Relaxed crystal structures

BaTl2 (Imma), relaxed in r2SCAN:
{"group": "Imma", "cell": {"a": 5.397, "b": 8.585, "c": 8.892}, "sites": [["Ba", "4e", 0, 0.25, 0.0416], ["Tl", "8h", 0, 0.0638, 0.6625]]}

BaSr2 (P-3m1), relaxed in r2SCAN:
{"group": "P-3m1", "cell": {"a": 4.376, "c": 10.792}, "sites": [["Ba", "1a", 0, 0, 0], ["Sr", "2d", "1/3", "2/3", 0.3388]]}

BaSr2 (Immm), relaxed in r2SCAN:
{"group": "Immm", "cell": {"a": 4.392, "b": 13.168, "c": 6.222}, "sites": [["Ba", "2a", 0, 0, 0], ["Sr", "4g", 0, 0.3311, 0]]}

BaSr2 (Cmcm), relaxed in r2SCAN:
{"group": "Cmcm", "cell": {"a": 13.036, "b": 7.663, "c": 7.209}, "sites": [["Ba", "4c", 0, 0.1634, 0.25], ["Sr", "8g", 0.3315, 0.1605, 0.25]]}
